Relaxed structures: HfCo4As2

Films of HfCo4As2 with (100) faces were cut to different thicknesses. Each has the bulk's composition, and bare surfaces. Indices refer to the conventional cell of the ordered crystal (P42/mnm). The in-plane lattice was held at the bulk's, and all atoms relaxed.

The (100) surface of HfCo4As2 (P42/mnm), 3.5 Å film, spin-polarized, relaxed in PBEsol:
7
Lattice="6.9553 0 0 0 3.6461 0 0 0 16.0557" pbc="T T F"
As 2.106 0 6.523
Co 0.753 1.823 7.163
Co 5.96 0 7.437
Hf 3.478 1.823 8.028
Co 0.996 0 8.618
Co 6.202 1.823 8.892
As 4.85 0 9.532

The (100) surface of HfCo4As2 (P42/mnm), 3.5 Å film, spin-polarized, relaxed in r2SCAN (doubtful):
7
Lattice="7.0128 0 0 0 3.7691 0 0 0 16.0557" pbc="T T F"
As 2.245 0 6.509
Co 0.743 1.885 7.128
Co 5.987 0 7.464
Hf 3.506 1.885 8.028
Co 1.026 0 8.592
Co 6.27 1.885 8.928
As 4.768 0 9.546

The (100) surface of HfCo4As2 (P42/mnm), 7.0 Å film, spin-polarized, relaxed in PBEsol:
14
Lattice="6.9553 0 0 0 3.6461 0 0 0 19.5336" pbc="T T F"
As 1.949 0 6.434
Co 0.695 1.823 7.117
Co 6.155 0 7.31
Hf 3.203 1.823 8.151
Co 1.072 0 8.711
Co 6.353 1.823 9.038
As 4.917 0 9.298
As 1.439 1.823 10.236
Co 2.875 0 10.495
Co 4.55 1.823 10.822
Hf 6.681 0 11.382
Co 2.677 1.823 12.224
Co 4.173 0 12.417
As 5.427 1.823 13.1

The (100) surface of HfCo4As2 (P42/mnm), 7.0 Å film, spin-polarized, relaxed in r2SCAN (doubtful):
14
Lattice="7.0128 0 0 0 3.7691 0 0 0 19.5336" pbc="T T F"
As 2.139 0 6.481
Co 0.692 1.885 7.041
Co 6.221 0 7.262
Hf 3.217 1.885 8.183
Co 1.07 0 8.682
Co 6.328 1.885 8.963
As 4.878 0 9.33
As 1.372 1.885 10.204
Co 2.821 0 10.571
Co 4.577 1.885 10.851
Hf 6.724 0 11.351
Co 2.714 1.885 12.271
Co 4.198 0 12.492
As 5.645 1.885 13.052

The (100) surface of HfCo4As2 (P42/mnm), 10.4 Å film, spin-polarized, relaxed in PBEsol:
21
Lattice="6.9553 0 0 0 3.6461 0 0 0 23.0114" pbc="T T F"
As 2.112 0 6.47
Co 0.656 1.823 7.042
Co 6.035 0 7.359
Hf 3.39 1.823 8.121
Co 1.084 0 8.612
Co 6.356 1.823 9.033
As 5.003 0 9.478
As 1.485 1.823 10.035
Co 2.881 0 10.466
Co 4.521 1.823 10.881
Hf 0 0 11.506
Co 2.434 1.823 12.131
Co 4.074 0 12.545
As 5.47 1.823 12.977
As 1.953 0 13.533
Co 0.599 1.823 13.978
Co 5.872 0 14.399
Hf 3.565 1.823 14.89
Co 0.921 0 15.652
Co 6.3 1.823 15.969
As 4.843 0 16.541

The (100) surface of HfCo4As2 (P42/mnm), 10.4 Å film, spin-polarized, relaxed in r2SCAN (doubtful):
21
Lattice="7.0128 0 0 0 3.7691 0 0 0 23.0114" pbc="T T F"
As 2.268 0 6.472
Co 0.759 1.885 7.032
Co 6.221 0 7.286
Hf 3.393 1.885 8.126
Co 1.121 0 8.616
Co 6.384 1.885 9.003
As 5.006 0 9.424
As 1.46 1.885 10.053
Co 2.883 0 10.47
Co 4.572 1.885 10.851
Hf 0 0 11.506
Co 2.44 1.885 12.161
Co 4.129 0 12.541
As 5.552 1.885 12.958
As 2.006 0 13.587
Co 0.629 1.885 14.009
Co 5.892 0 14.395
Hf 3.62 1.885 14.885
Co 0.792 0 15.726
Co 6.254 1.885 15.979
As 4.745 0 16.539
